Relaxed surfaces of VB (I41/amd)

Miller indices refer to the conventional cell with roughly a = 3.0 Å, c = 16.1 Å. A slab's termination, or an adsorbate's site, needn't be the most stable one. Unless it was free, the lattice is the bulk crystal's, which may come from another functional.

A (001) slab (8 B and 8 V atoms), relaxed in r2SCAN:
16
Lattice="2.9884 0 0 0 2.9884 0 0 0 28.9874" pbc="T T F"
V 0 0.747 7.338
B 1.494 2.241 7.964
B 0 2.241 8.952
V 1.494 0.747 9.651
V 0 2.241 11.298
B 1.494 0.747 11.984
B 1.494 2.241 12.984
V 0 0.747 13.68
V 1.494 2.241 15.307
B 0 0.747 16.004
B 1.494 0.747 17.004
V 0 2.241 17.69
V 1.494 0.747 19.336
B 0 2.241 20.035
B 0 0.747 21.023
V 1.494 2.241 21.649

A (112) slab (24 B and 24 V atoms), relaxed in r2SCAN:
48
Lattice="4.2262 0 0 0 8.3006 0 0 0 25.5446" pbc="T T F"
B 3.693 0.671 7.343
B 2.647 4.822 7.343
V 1.62 1.281 7.502
V 0.494 5.431 7.502
V 3.674 2.864 7.922
B 1.564 3.55 7.9
V 2.666 7.015 7.922
B 0.549 7.7 7.9
B 1.586 0.074 9.317
B 0.527 4.224 9.317
V 3.704 0.758 9.511
V 2.636 4.909 9.511
V 1.588 2.332 9.891
V 0.525 6.482 9.891
B 3.695 3.004 10.092
B 2.644 7.154 10.092
B 2.639 3.693 11.376
B 3.7 7.844 11.376
V 1.587 0.215 11.548
V 0.526 4.365 11.548
V 3.7 1.792 11.95
V 2.639 5.942 11.95
B 1.585 2.457 12.13
B 0.528 6.607 12.13
B 0.528 3.154 13.415
B 1.585 7.305 13.415
V 2.639 3.819 13.594
V 3.7 7.969 13.594
V 1.587 1.246 13.996
V 0.526 5.396 13.996
B 3.7 1.917 14.168
B 2.639 6.068 14.168
B 2.644 2.607 15.452
B 3.695 6.757 15.452
V 0.525 3.279 15.654
V 1.588 7.429 15.654
V 3.704 0.702 16.033
V 2.636 4.853 16.033
B 1.586 1.387 16.228
B 0.527 5.537 16.228
B 0.549 2.061 17.644
V 2.666 2.746 17.623
B 1.564 6.211 17.644
V 3.674 6.897 17.623
V 1.62 0.18 18.042
V 0.494 4.33 18.042
B 3.693 0.789 18.202
B 2.647 4.939 18.202

A (110) slab (20 B and 20 V atoms), relaxed in r2SCAN:
40
Lattice="4.2262 0 0 -2.1131 8.0271 0 0 0 24.069" pbc="T T F"
B 2.639 4.575 7.327
B 0.53 7.465 7.327
V 0.482 5.236 7.356
V -1.538 6.805 7.356
B 3.719 0.526 8.201
B 1.564 3.487 8.201
V 1.604 1.168 8.365
V -0.547 2.846 8.365
B 0.527 4.502 9.394
V 2.638 5.214 9.413
V 0.532 6.826 9.413
B -1.584 7.538 9.394
B 1.585 0.495 10.449
V 3.695 1.191 10.423
V 1.588 2.823 10.423
B -0.528 3.519 10.449
B 2.64 4.512 11.515
V 0.524 5.208 11.515
V -1.58 6.833 11.515
B 0.53 7.529 11.515
B 3.696 0.499 12.554
V 1.58 1.194 12.554
V -0.524 2.819 12.554
B 1.586 3.515 12.554
B 0.528 4.509 13.62
V 2.638 5.205 13.646
V 0.532 6.836 13.646
B -1.585 7.532 13.62
B 1.584 0.489 14.675
V 3.694 1.201 14.656
V 1.589 2.813 14.656
B -0.527 3.525 14.675
V 0.547 5.181 15.704
V -1.604 6.859 15.704
B 2.662 4.54 15.868
B 0.508 7.501 15.868
B 3.696 0.562 16.742
V 1.538 1.222 16.713
V -0.482 2.792 16.713
B 1.587 3.452 16.742

A (114) slab (24 B and 24 V atoms), relaxed in r2SCAN:
48
Lattice="4.2262 0 0 2.1131 9.0717 0 0 0 25.3128" pbc="T T F"
B 2.62 4.825 7.369
V 3.65 2.884 7.497
B 1.565 3.496 7.726
V 4.707 5.351 7.694
B 3.689 8.779 8.295
V 2.671 6.794 8.43
V 3.739 0.313 8.607
B 4.781 7.449 8.554
V 1.586 1.772 9.201
B 4.759 3.773 9.174
V 2.649 4.39 9.511
B 3.698 2.388 9.586
B 5.821 7.792 10.091
V 4.746 5.83 10.232
V 3.709 8.394 10.447
B 2.644 6.428 10.579
B 2.64 2.758 11.002
V 3.708 0.779 11.124
V 4.752 3.377 11.332
B 1.588 1.392 11.461
B 3.702 6.802 11.984
V 2.639 4.818 12.116
V 5.819 7.411 12.3
B 4.756 5.426 12.437
B 0.53 1.782 12.876
V 3.706 8.869 13.013
V 2.639 2.391 13.196
B 3.702 0.407 13.328
B 1.588 5.817 13.852
V 4.752 3.831 13.981
V 3.708 6.429 14.189
B 2.64 4.45 14.311
B 2.644 0.781 14.733
V 5.822 7.886 14.866
V 0.52 1.378 15.081
B 3.708 8.488 15.222
B 3.698 4.821 15.726
V 2.649 2.819 15.802
B 4.759 3.436 16.139
V 1.586 5.436 16.112
V 3.739 6.896 16.706
B 2.668 8.832 16.759
V 2.671 0.414 16.882
B 5.802 7.502 17.018
V 0.481 1.858 17.619
B 1.565 3.713 17.586
V 3.65 4.325 17.816
B 2.62 2.384 17.944

A (116) slab (28 B and 28 V atoms), relaxed in r2SCAN:
56
Lattice="4.2262 0 0 0 10.2284 0 0 0 25.16" pbc="T T F"
V 1.522 1.299 7.376
V 2.704 6.413 7.376
B 0.512 3.209 7.582
B 3.714 8.323 7.582
B 3.659 1.877 7.703
B 0.567 6.991 7.703
V 2.592 3.744 8.037
V 1.634 8.858 8.037
V 0.521 5.059 8.87
V 3.705 10.173 8.87
B 2.636 1.911 9.178
B 1.59 7.025 9.178
B 1.585 0.477 9.361
B 2.641 5.591 9.361
V 0.524 2.434 9.635
V 3.702 7.548 9.635
V 2.63 3.737 10.581
V 1.597 8.851 10.581
B 0.522 0.584 10.814
B 3.704 5.698 10.814
B 0.527 4.273 11.02
B 3.699 9.387 11.02
V 2.634 1.134 11.246
V 1.592 6.248 11.246
V 0.522 2.417 12.255
V 3.704 7.531 12.255
B 1.585 4.399 12.479
B 2.641 9.513 12.479
B 2.641 2.961 12.681
B 1.585 8.076 12.681
V 3.704 4.944 12.905
V 0.522 10.058 12.905
V 2.634 1.112 13.914
V 1.592 6.227 13.914
B 3.699 3.087 14.14
B 0.527 8.201 14.14
B 0.522 1.663 14.346
B 3.704 6.777 14.346
V 1.597 3.624 14.579
V 2.63 8.738 14.579
V 3.702 4.927 15.525
V 0.524 10.041 15.525
B 1.585 1.77 15.799
B 2.641 6.884 15.799
B 2.636 0.335 15.982
B 1.59 5.45 15.982
V 3.705 2.301 16.29
V 0.521 7.416 16.29
V 1.634 3.617 17.123
V 2.592 8.731 17.123
B 3.659 0.369 17.457
B 0.567 5.484 17.457
B 3.714 4.152 17.578
B 0.512 9.266 17.578
V 1.522 0.947 17.784
V 2.704 6.062 17.784
